Relaxed structures from a DFT study of a regular Zn-O bond near the interface of amorphous HfO2 on amorphous In3GaZn2O8

They can include metastable forms and reference structures, such as a clean host or a free molecule. Learned potentials proposed many of the starting structures, and made any amorphous part.

A reaction's end (FGa10HHf40In30O160Zn20), relaxed in r2SCAN:
262
Lattice="11 0 0 0 11 0 0 0 26.6804" pbc="T T T"
O 4.347 5.712 0.333
In 1.731 9.236 0.278
O 5.064 10.985 0.527
Ga 0.847 4.063 0.748
O 3.479 8.238 0.735
O 10.516 5.372 0.912
In 9.629 1.815 0.959
Zn 5.064 1.856 1.081
O 0.412 7.763 1.132
O 6.997 5.283 1.438
Zn 6.914 7.38 1.433
O 7.431 9.625 1.482
O 8.863 7.321 1.589
In 9.632 9.368 1.806
O 0.581 2.598 1.917
O 0.721 10.181 1.931
In 1.87 0.933 2.034
O 1.942 5.022 2.002
In 4.859 9.487 1.974
In 3.663 6.477 2.111
Zn 7.23 0.393 2.271
In 8.884 5.247 2.334
O 3.566 2.143 2.413
Ga 0.74 6.437 2.411
O 9.246 0.384 2.488
O 6.414 2.248 2.518
Zn 5.929 4.098 2.479
O 9.135 3.181 2.757
O 5.387 7.587 2.763
O 3.138 10.389 2.973
Zn 3.028 3.77 3.319
O 2.128 7.307 3.308
O 4.593 5 3.483
O 5.806 10.685 3.544
O 10.518 5.888 3.669
Zn 4.284 0.857 3.816
In 1.567 9.214 3.759
O 10.289 9.069 3.903
Zn 7.754 2.402 3.966
In 10.985 3.398 3.969
O 0.703 1.277 4.242
O 7.896 5.618 4.225
In 9.969 0.112 4.529
In 5.774 6.576 4.66
In 9.249 7.358 4.677
O 1.857 3.883 4.831
O 7.289 8.085 4.875
O 8.029 0.676 4.952
In 6.655 9.934 5.338
O 3.529 1.383 5.453
O 9.796 3.668 5.635
O 7.057 3.078 5.665
O 3.871 6.906 5.732
Ga 8.079 4.642 5.839
O 1.872 9.18 5.821
In 1.559 1.319 6.205
In 2.622 5.262 6.212
O 6.307 5.479 6.337
O 4.748 9.722 6.342
O 10.718 0.086 6.523
O 9.884 7.988 6.543
Ga 3.404 8.448 6.61
Zn 5.488 3.573 6.847
Ga 4.261 0.439 6.873
In 7.632 1.426 6.973
Zn 0.317 9.203 6.983
O 7.483 10.352 7.208
O 5.572 1.572 7.42
O 8.803 5.365 7.414
O 1.006 5.605 7.418
O 3.807 4.198 7.489
In 10.574 4.041 7.648
O 2.712 0.376 7.832
O 0.864 2.348 7.914
Ga 9.109 7.117 7.924
O 9.088 2.345 8.074
Zn 6.421 6.065 8.13
O 2.977 8.109 8.415
In 10.331 0.594 8.569
O 7.514 7.608 8.731
O 6.349 4.061 8.751
O 0.54 9.766 8.868
Zn 1.381 6.71 8.979
In 7.043 9.748 9.126
O 10.372 7.061 9.26
Zn 2.105 2.069 9.378
Zn 5.428 1.329 9.451
In 4.343 4.458 9.537
In 2.648 9.972 9.459
O 4.907 10.405 9.584
O 7.295 1.107 9.68
In 8.051 3.416 9.691
O 5.323 6.397 9.741
O 9.095 10.049 9.741
O 10.077 4.308 9.758
O 3.996 2.464 9.889
O 2.671 5.651 10.167
Ga 10.522 8.808 10.271
O 10.466 1.235 10.509
In 3.733 7.389 10.624
O 2.293 0.553 10.734
O 1.283 7.895 10.721
Ga 9.778 5.945 10.777
In 6.982 7.087 11.029
O 7.985 5.29 11.136
O 6.569 9.103 11.134
O 1.665 3.045 11.171
In 8.558 0.611 11.281
O 9.15 7.691 11.329
O 8.539 2.758 11.622
In 10.632 3.084 11.578
O 3.447 9.182 11.557
Ga 5.085 10.152 11.582
Zn 0.762 0.405 11.862
In 3.558 1.97 11.947
O 4.044 4.115 12.09
In 2.038 4.884 12.07
O 10.847 9.697 12.063
O 5.409 0.917 12.191
O 10.862 5.279 12.163
O 5.191 6.898 12.424
In 1.383 8.369 12.769
Zn 8.04 4.142 12.909
O 8.1 10.632 13.033
O 10.78 1.528 13.147
In 9.132 8.777 13.12
Ga 4.938 5.249 13.18
O 2.259 6.519 13.421
O 2.581 1.025 13.568
O 5.169 9.9 13.626
F 7.583 2.092 13.828
O 6.401 4.408 13.811
O 1.198 3.925 13.936
O 10.695 7.587 13.923
Zn 5.809 8.091 13.913
O 7.648 7.64 13.986
Hf 6.415 0.452 14.216
O 9.231 4.67 14.4
Hf 0.053 5.67 14.36
Zn 3.383 10.419 14.354
Zn 9.734 0.715 14.653
Hf 1.153 2.059 14.686
O 2.237 8.82 14.701
O 4.227 5.329 14.958
O 5.196 1.997 15.109
H 7.647 2.476 15.289
Hf 3.073 7.026 15.378
O 0.464 10.977 15.394
O 8.112 0.244 15.5
Zn 8.223 6.657 15.495
O 4.882 7.977 15.643
O 10.384 2.426 15.665
Hf 5.651 4.021 15.698
O 1.493 5.877 15.933
O 2.448 2.433 16.227
O 7.534 2.795 16.225
O 5.822 10.782 16.176
O 10.013 5.994 16.271
O 3.1 10.772 16.311
Hf 9.35 3.961 16.414
O 6.879 5.439 16.407
Hf 1.351 9.778 16.66
Hf 4.358 1.243 16.841
O 7.642 7.93 17.023
Hf 5.807 8.922 17.164
O 2.51 7.848 17.318
Hf 7.817 0.81 17.375
O 4.693 3.444 17.372
O 10.818 8.302 17.389
O 0.115 4.095 17.619
Hf 0.655 6.446 17.708
O 9.518 10.64 17.705
Hf 2.002 3.311 17.935
O 8.576 4.582 18.193
O 5.963 1.288 18.314
O 9.195 2.02 18.305
Hf 9.049 8.761 18.328
Hf 7.042 6.003 18.362
O 5.303 7.376 18.407
O 4.508 9.879 18.528
O 7.236 10.016 18.511
O 1.293 10.668 18.495
O 3.362 1.891 18.682
O 2.182 5.166 18.75
O 0.874 2.119 19.138
Hf 10.482 0.532 19.273
Hf 3.59 8.134 19.348
Hf 10.016 3.638 19.448
O 5.966 4.829 19.416
Hf 5.243 2.996 19.459
O 10.658 5.848 19.515
O 8.333 7.159 19.486
O 1.466 7.687 19.733
O 10.004 9.438 20.02
Hf 5.899 10.681 20.04
Hf 2.503 0.652 20.084
O 6.822 2.43 20.53
O 4.52 1.017 20.726
O 9.822 1.92 20.746
O 8.697 4.486 20.733
Hf 1.515 5.754 20.66
O 3.616 6.583 20.664
O 2.722 9.677 20.724
O 5.101 9.028 20.924
O 0.644 0.154 21.028
O 0.472 3.974 21.049
O 4.266 3.668 21.146
Hf 9.29 6.328 21.146
Hf 0.702 9.046 21.199
O 7.351 10.642 21.374
O 2.302 1.901 21.717
O 0.099 6.957 21.896
Hf 7.491 3.467 22.019
Hf 0.326 2.126 22.1
O 8.031 7.598 22.097
Hf 4.399 5.475 22.204
O 6.41 5.183 22.402
O 2.264 5.614 22.547
Hf 3.913 9.109 22.589
Hf 4.151 2.128 22.657
Hf 8.213 9.513 22.668
O 1.968 8.54 22.824
O 10.226 9.381 22.811
O 4.194 0.009 23.119
O 8.858 5.342 23.09
O 6.188 2.338 23.271
O 8.895 2.593 23.304
O 4.805 7.344 23.283
O 4.041 4.037 23.624
O 0.61 0.652 23.743
O 0.443 3.23 23.828
Hf 7.262 6.57 23.812
Hf 1.358 6.848 23.837
O 7.277 8.632 24.269
O 8.616 10.903 24.266
O 3.219 1.818 24.564
Hf 9.73 4.183 24.555
Hf 7.521 1.688 24.701
Hf 10.51 10.227 24.703
O 6.134 0.166 24.936
O 10.936 5.888 24.91
O 3.747 9.175 24.865
O 5.765 5.771 25.011
O 2.807 6.28 25.063
Hf 4.127 0.096 25.268
Hf 1.182 1.867 25.289
O 0.592 8.482 25.251
O 8.057 3.489 25.52
O 8.41 6.25 25.5
Hf 3.872 4.286 25.594
Hf 4.491 7.358 25.598
Hf 7.288 9.867 26.084
O 10.846 0.541 26.22
O 10.61 3.1 26.206
O 9.296 9.127 26.225
O 5.308 3.113 26.341
O 2.18 3.491 26.288
Zn 6.764 4.667 26.317
Hf 10.039 7.094 26.358
O 2.388 0.292 26.519
O 6.047 8.267 26.564
O 7.928 0.939 26.661

A reaction's end (FGa10HHf40In30O160Zn20), relaxed in r2SCAN:
262
Lattice="11 0 0 0 11 0 0 0 26.6804" pbc="T T T"
O 4.345 5.722 0.329
In 1.725 9.245 0.273
O 5.068 10.99 0.518
Ga 0.84 4.074 0.744
O 3.473 8.247 0.732
O 10.509 5.383 0.911
In 9.624 1.823 0.96
Zn 5.078 1.861 1.077
O 0.403 7.776 1.13
O 7 5.289 1.44
Zn 6.912 7.386 1.428
O 7.423 9.639 1.483
O 8.858 7.331 1.594
In 9.628 9.376 1.807
O 0.584 2.604 1.915
O 0.717 10.192 1.926
In 1.876 0.94 2.019
O 1.942 5.034 1.991
In 4.863 9.493 1.968
In 3.664 6.486 2.111
Zn 7.232 0.399 2.288
In 8.885 5.251 2.339
O 3.573 2.147 2.406
Ga 0.739 6.447 2.406
O 9.245 0.39 2.488
O 6.418 2.253 2.526
Zn 5.934 4.1 2.477
O 9.138 3.184 2.76
O 5.388 7.593 2.76
O 3.14 10.397 2.959
Zn 3.031 3.778 3.296
O 2.126 7.317 3.301
O 4.599 5.005 3.477
O 5.803 10.689 3.546
O 10.52 5.896 3.666
In 1.566 9.225 3.747
Zn 4.28 0.861 3.814
O 10.29 9.073 3.903
Zn 7.759 2.41 3.978
In 10.995 3.391 3.969
O 0.705 1.273 4.249
O 7.902 5.609 4.234
In 9.969 0.112 4.531
In 5.787 6.574 4.656
In 9.257 7.359 4.679
O 1.867 3.894 4.808
O 7.3 8.087 4.854
O 8.032 0.679 4.957
In 6.66 9.931 5.331
O 3.529 1.363 5.46
O 9.811 3.666 5.636
O 7.075 3.075 5.687
O 3.877 6.902 5.707
O 1.881 9.2 5.808
Ga 8.094 4.64 5.854
In 1.566 1.264 6.212
In 2.639 5.255 6.195
O 6.325 5.492 6.344
O 4.759 9.707 6.337
O 10.722 0.055 6.524
O 9.903 7.955 6.552
Ga 3.405 8.439 6.593
Zn 5.505 3.567 6.847
Ga 4.272 0.42 6.875
In 7.641 1.407 6.994
Zn 0.336 9.173 6.987
O 7.498 10.328 7.199
O 5.579 1.56 7.417
O 8.822 5.331 7.442
O 1.034 5.576 7.422
O 3.825 4.197 7.478
In 10.606 4.014 7.642
O 2.736 0.347 7.854
O 0.884 2.312 7.918
Ga 9.142 7.081 7.942
O 9.11 2.333 8.078
Zn 6.41 6.075 8.137
O 2.969 8.076 8.381
In 10.348 0.567 8.562
O 6.356 4.06 8.749
O 7.543 7.579 8.744
O 0.57 9.743 8.872
Zn 1.439 6.691 8.974
In 7.064 9.711 9.118
O 10.422 7.037 9.267
Zn 5.44 1.299 9.448
Zn 2.143 2.014 9.37
In 4.35 4.453 9.523
In 2.69 9.909 9.475
O 7.31 1.062 9.633
O 4.947 10.365 9.587
In 8.072 3.442 9.672
O 9.122 10.017 9.729
O 10.117 4.291 9.757
O 5.323 6.399 9.761
O 4.022 2.456 9.887
O 2.683 5.609 10.203
Ga 10.557 8.783 10.262
O 10.487 1.196 10.504
O 2.336 0.513 10.735
O 1.351 7.885 10.73
Ga 9.81 5.916 10.788
In 3.74 7.325 10.753
In 7 7.055 11.044
O 8.017 5.263 11.138
In 8.55 0.584 11.243
O 1.69 2.989 11.195
O 6.642 9.095 11.165
O 9.185 7.66 11.316
In 10.646 3.055 11.544
O 8.555 2.724 11.579
O 3.507 9.168 11.589
Ga 5.14 10.131 11.589
Zn 0.774 0.364 11.818
In 3.607 1.945 11.939
In 2.05 4.822 12.112
O 10.887 9.654 12.068
O 5.459 0.907 12.162
O 4.05 4.079 12.161
O 10.884 5.231 12.182
O 5.225 6.865 12.451
In 1.382 8.3 12.795
Zn 8.033 4.023 12.938
O 10.794 1.514 13.135
In 9.16 8.733 13.098
O 8.245 10.649 13.057
Ga 4.923 5.234 13.26
O 2.38 6.492 13.404
O 2.638 0.969 13.565
O 5.24 9.917 13.641
F 7.598 2.07 13.79
O 6.411 4.393 13.824
O 10.696 7.494 13.91
Zn 5.821 8.087 13.926
O 1.18 3.846 13.983
O 7.661 7.633 13.972
Hf 6.429 0.519 14.258
O 9.265 4.505 14.426
Hf 0.005 5.564 14.395
Zn 3.442 10.33 14.365
Zn 9.626 0.611 14.452
Hf 1.214 1.926 14.618
O 2.22 8.792 14.708
O 4.301 5.337 15.048
O 5.128 1.98 15.075
Hf 3.087 6.978 15.397
O 0.428 10.993 15.39
O 8.092 0.196 15.514
Zn 8.257 6.759 15.519
O 4.859 8.026 15.639
O 10.3 2.319 15.737
Hf 5.795 3.895 15.717
O 1.466 5.858 15.926
O 2.37 2.373 16.233
O 5.802 10.84 16.211
O 9.948 5.993 16.27
O 3.077 10.755 16.294
O 7.42 2.754 16.421
O 7.076 5.363 16.386
H 10.413 1.779 16.533
Hf 9.105 3.965 16.485
Hf 1.334 9.761 16.66
Hf 4.307 1.252 16.849
O 7.599 7.949 17.032
Hf 5.77 8.969 17.173
Hf 7.749 0.888 17.343
O 4.628 3.437 17.327
O 2.471 7.854 17.316
O 10.772 8.315 17.379
O 0.062 4.088 17.574
Hf 0.591 6.439 17.682
O 9.478 10.693 17.721
Hf 1.973 3.339 17.906
O 9.247 2.078 18.241
O 5.896 1.28 18.348
O 8.584 4.663 18.287
Hf 7.029 6.059 18.338
Hf 9.01 8.815 18.336
O 5.272 7.398 18.389
O 4.46 9.9 18.53
O 7.195 10.027 18.519
O 1.269 10.681 18.48
O 3.328 1.921 18.686
O 2.136 5.191 18.729
O 0.86 2.14 19.125
Hf 10.461 0.551 19.284
O 5.94 4.85 19.34
Hf 3.558 8.151 19.349
Hf 5.214 3.023 19.433
Hf 10.035 3.668 19.454
O 10.648 5.863 19.518
O 8.309 7.191 19.488
O 1.447 7.717 19.749
O 9.983 9.463 20.021
Hf 5.874 10.702 20.041
Hf 2.485 0.675 20.086
O 6.805 2.47 20.505
O 3.599 6.587 20.65
O 4.493 1.038 20.733
O 9.803 1.938 20.733
Hf 1.503 5.778 20.653
O 2.7 9.701 20.73
O 8.723 4.493 20.776
O 5.075 9.039 20.916
O 0.626 0.175 21.028
O 0.481 3.983 21.048
O 4.261 3.692 21.136
Hf 9.27 6.352 21.148
Hf 0.685 9.065 21.207
O 7.323 10.67 21.38
O 2.282 1.92 21.722
O 0.079 6.973 21.896
Hf 7.469 3.483 22.009
Hf 0.305 2.143 22.103
O 8.01 7.623 22.096
Hf 4.384 5.495 22.203
O 6.399 5.207 22.383
O 2.25 5.637 22.543
Hf 4.136 2.146 22.649
Hf 3.896 9.127 22.587
Hf 8.193 9.538 22.668
O 1.951 8.555 22.827
O 10.207 9.399 22.811
O 4.184 0.024 23.118
O 8.844 5.381 23.108
O 6.175 2.353 23.264
O 8.887 2.613 23.293
O 4.79 7.362 23.278
O 4.027 4.054 23.618
O 0.595 0.668 23.741
O 0.434 3.247 23.826
Hf 7.248 6.594 23.812
Hf 1.344 6.862 23.839
O 7.262 8.656 24.27
O 8.606 10.925 24.264
Hf 9.72 4.197 24.549
O 3.209 1.833 24.56
Hf 7.511 1.708 24.697
Hf 10.496 10.242 24.705
O 6.126 0.186 24.93
O 10.921 5.902 24.913
O 3.736 9.191 24.866
O 5.75 5.782 25.001
O 2.796 6.295 25.063
O 0.58 8.497 25.249
Hf 4.12 0.112 25.263
Hf 1.174 1.881 25.286
O 8.047 3.509 25.512
O 8.385 6.28 25.514
Hf 3.869 4.297 25.591
Hf 4.479 7.372 25.596
Hf 7.274 9.887 26.088
O 10.842 0.553 26.22
O 10.6 3.112 26.205
O 9.283 9.145 26.226
O 5.306 3.123 26.336
O 2.173 3.504 26.283
Zn 6.76 4.691 26.313
Hf 10.024 7.107 26.36
O 2.384 0.306 26.517
O 6.039 8.278 26.564
O 7.92 0.958 26.657

A reaction's end (FGa10HHf40In30O160Zn20), relaxed in HSE06:
262
Lattice="11 0 0 0 11 0 0 0 26.6804" pbc="T T T"
O 4.345 5.761 0.33
In 1.725 9.231 0.278
O 5.045 0.01 0.543
O 3.484 8.272 0.728
Ga 0.84 4.061 0.756
O 10.516 5.378 0.917
In 9.646 1.809 0.963
Zn 5.068 1.872 1.106
O 0.417 7.768 1.122
O 7.03 5.301 1.437
Zn 6.914 7.395 1.431
O 7.445 9.647 1.473
O 8.87 7.343 1.574
In 9.631 9.384 1.804
O 0.605 2.578 1.916
O 0.719 10.189 1.924
In 1.899 0.925 1.967
O 1.945 5.046 1.977
In 4.848 9.509 1.975
In 3.668 6.508 2.107
Zn 7.226 0.395 2.292
In 8.902 5.265 2.348
O 3.562 2.141 2.432
Ga 0.743 6.448 2.405
O 9.248 0.397 2.49
O 6.443 2.271 2.517
Zn 5.945 4.121 2.46
O 9.174 3.203 2.77
O 5.382 7.616 2.762
O 3.119 10.395 2.961
Zn 3.028 3.801 3.285
O 2.131 7.338 3.276
O 4.605 5.028 3.453
O 5.784 10.694 3.553
O 10.505 5.956 3.658
In 1.555 9.224 3.746
Zn 4.238 0.847 3.841
O 10.277 9.093 3.9
Zn 7.775 2.417 3.967
In 0 3.37 3.994
O 7.905 5.635 4.229
O 0.662 1.295 4.305
In 9.954 0.114 4.537
In 5.765 6.586 4.659
In 9.237 7.383 4.672
O 1.854 3.964 4.779
O 8.021 0.67 4.95
O 7.276 8.097 4.869
In 6.634 9.934 5.338
O 3.482 1.348 5.485
O 9.812 3.7 5.641
O 7.081 3.086 5.671
O 3.853 6.907 5.724
Ga 8.091 4.654 5.837
O 1.858 9.193 5.802
In 1.531 1.229 6.247
In 2.611 5.262 6.213
O 6.313 5.491 6.322
O 4.733 9.722 6.334
O 10.682 0.053 6.541
O 9.883 7.954 6.542
Ga 3.386 8.452 6.599
Zn 5.505 3.583 6.849
Ga 4.255 0.429 6.896
In 7.623 1.424 6.96
Zn 0.305 9.184 6.985
O 7.444 10.363 7.207
O 5.568 1.575 7.406
O 8.796 5.348 7.428
O 1.019 5.564 7.448
O 3.824 4.227 7.474
In 10.573 4.018 7.653
O 2.713 0.34 7.861
O 0.854 2.316 7.915
Ga 9.12 7.091 7.931
O 9.083 2.315 8.063
Zn 6.434 6.05 8.127
O 2.956 8.11 8.397
In 10.306 0.573 8.582
O 7.522 7.6 8.724
O 6.354 4.057 8.762
O 0.522 9.756 8.876
Zn 1.398 6.703 8.991
In 7.043 9.733 9.119
O 10.377 7.046 9.27
Zn 5.428 1.332 9.445
Zn 2.101 2.041 9.386
In 4.336 4.457 9.511
In 2.636 9.937 9.48
O 4.94 10.408 9.568
O 7.299 1.147 9.701
In 8.051 3.388 9.688
O 5.316 6.386 9.736
O 9.076 10.049 9.742
O 10.06 4.286 9.752
O 3.992 2.475 9.891
O 2.687 5.646 10.195
Ga 10.514 8.8 10.274
O 10.45 1.219 10.514
O 2.297 0.53 10.739
In 3.753 7.358 10.669
O 1.289 7.909 10.728
Ga 9.774 5.927 10.775
In 6.981 7.07 10.999
O 7.985 5.291 11.133
O 6.564 9.074 11.116
O 1.655 3.03 11.17
In 8.546 0.619 11.285
O 9.147 7.68 11.32
O 3.479 9.17 11.517
O 8.551 2.764 11.624
In 10.631 3.068 11.569
Ga 5.1 10.147 11.561
Zn 0.753 0.394 11.861
In 3.558 1.957 11.939
O 4.022 4.089 12.126
In 2.035 4.856 12.078
O 10.838 9.681 12.066
O 5.398 0.905 12.181
O 10.865 5.26 12.151
O 5.197 6.869 12.422
In 1.345 8.334 12.775
Zn 8.035 4.145 12.909
O 8.089 10.621 13.013
In 9.116 8.766 13.099
O 10.794 1.527 13.153
Ga 4.927 5.229 13.19
O 2.259 6.507 13.41
O 2.594 1.032 13.565
O 5.174 9.899 13.62
F 7.576 2.083 13.827
O 6.395 4.399 13.813
O 1.2 3.922 13.937
O 10.672 7.567 13.907
Zn 5.807 8.085 13.903
O 7.652 7.669 14.014
Hf 6.422 0.444 14.211
Zn 3.381 10.411 14.348
O 9.235 4.663 14.403
Hf 0.051 5.654 14.352
Zn 9.754 0.723 14.682
Hf 1.168 2.052 14.683
O 2.229 8.813 14.677
O 4.236 5.33 14.969
O 5.205 1.988 15.116
H 7.649 2.464 15.291
Hf 3.067 7.025 15.371
O 0.484 10.983 15.408
O 8.117 0.244 15.495
Zn 8.227 6.664 15.504
O 4.874 7.977 15.638
O 10.403 2.434 15.668
Hf 5.66 4.015 15.7
O 1.489 5.876 15.922
O 2.455 2.429 16.233
O 7.543 2.786 16.222
O 5.837 10.783 16.184
O 10.021 5.986 16.266
O 3.113 10.765 16.309
Hf 9.354 3.957 16.415
O 6.892 5.427 16.411
Hf 1.368 9.776 16.67
Hf 4.364 1.246 16.843
O 7.638 7.918 17.043
Hf 5.803 8.915 17.162
O 2.491 7.849 17.296
Hf 7.813 0.801 17.372
O 4.714 3.421 17.37
O 10.811 8.299 17.398
O 0.113 4.095 17.625
Hf 0.655 6.444 17.696
O 9.506 10.638 17.715
Hf 1.995 3.307 17.934
O 8.587 4.585 18.193
O 5.965 1.278 18.328
O 9.198 2.015 18.303
Hf 9.047 8.76 18.339
Hf 7.051 6 18.363
O 5.304 7.373 18.407
O 4.512 9.867 18.527
O 7.23 10.009 18.509
O 1.292 10.672 18.496
O 3.365 1.902 18.687
O 2.176 5.163 18.741
O 0.878 2.118 19.141
Hf 10.483 0.535 19.272
Hf 10.016 3.638 19.449
O 5.97 4.82 19.4
Hf 3.613 8.131 19.38
Hf 5.249 2.991 19.467
O 10.668 5.857 19.517
O 8.338 7.156 19.494
O 1.491 7.691 19.744
O 10.012 9.445 20.021
Hf 5.887 10.671 20.031
Hf 2.499 0.663 20.087
O 6.821 2.436 20.545
O 4.517 1.012 20.725
O 9.831 1.923 20.742
O 8.698 4.488 20.731
Hf 1.521 5.759 20.656
O 3.621 6.559 20.666
O 2.718 9.691 20.733
O 5.075 9.012 20.913
O 0.645 0.164 21.024
O 0.472 3.979 21.043
Hf 9.301 6.324 21.145
O 4.288 3.669 21.165
Hf 0.708 9.053 21.198
O 7.33 10.61 21.369
O 2.306 1.907 21.721
O 0.109 6.963 21.892
Hf 7.487 3.482 22.026
Hf 0.33 2.135 22.095
O 8.052 7.595 22.105
Hf 4.394 5.477 22.227
O 6.409 5.198 22.41
O 2.262 5.617 22.547
Hf 3.908 9.122 22.598
Hf 4.157 2.131 22.664
Hf 8.221 9.511 22.665
O 1.97 8.545 22.825
O 10.234 9.386 22.811
O 4.213 0.018 23.127
O 8.858 5.337 23.081
O 6.194 2.345 23.28
O 8.892 2.605 23.303
O 4.797 7.358 23.28
O 4.043 4.036 23.643
O 0.606 0.666 23.736
O 0.429 3.235 23.829
Hf 7.273 6.573 23.81
Hf 1.36 6.854 23.833
O 7.293 8.633 24.267
O 8.622 10.899 24.256
O 3.215 1.809 24.568
Hf 9.722 4.2 24.565
Hf 7.539 1.69 24.693
Hf 10.52 10.235 24.698
O 10.943 5.899 24.912
O 3.752 9.19 24.855
O 6.143 0.178 24.956
O 5.769 5.797 25.013
O 2.819 6.296 25.054
O 0.602 8.495 25.25
Hf 4.134 0.103 25.275
Hf 1.177 1.886 25.275
O 8.044 3.495 25.506
O 8.431 6.235 25.485
Hf 3.857 4.327 25.607
Hf 4.5 7.383 25.597
Hf 7.311 9.877 26.08
O 10.856 0.555 26.207
O 10.601 3.107 26.215
O 9.313 9.137 26.221
O 2.169 3.504 26.281
Zn 6.762 4.676 26.317
O 5.274 3.174 26.402
Hf 10.041 7.101 26.366
O 2.386 0.283 26.52
O 7.96 0.948 26.644
O 6.056 8.293 26.558
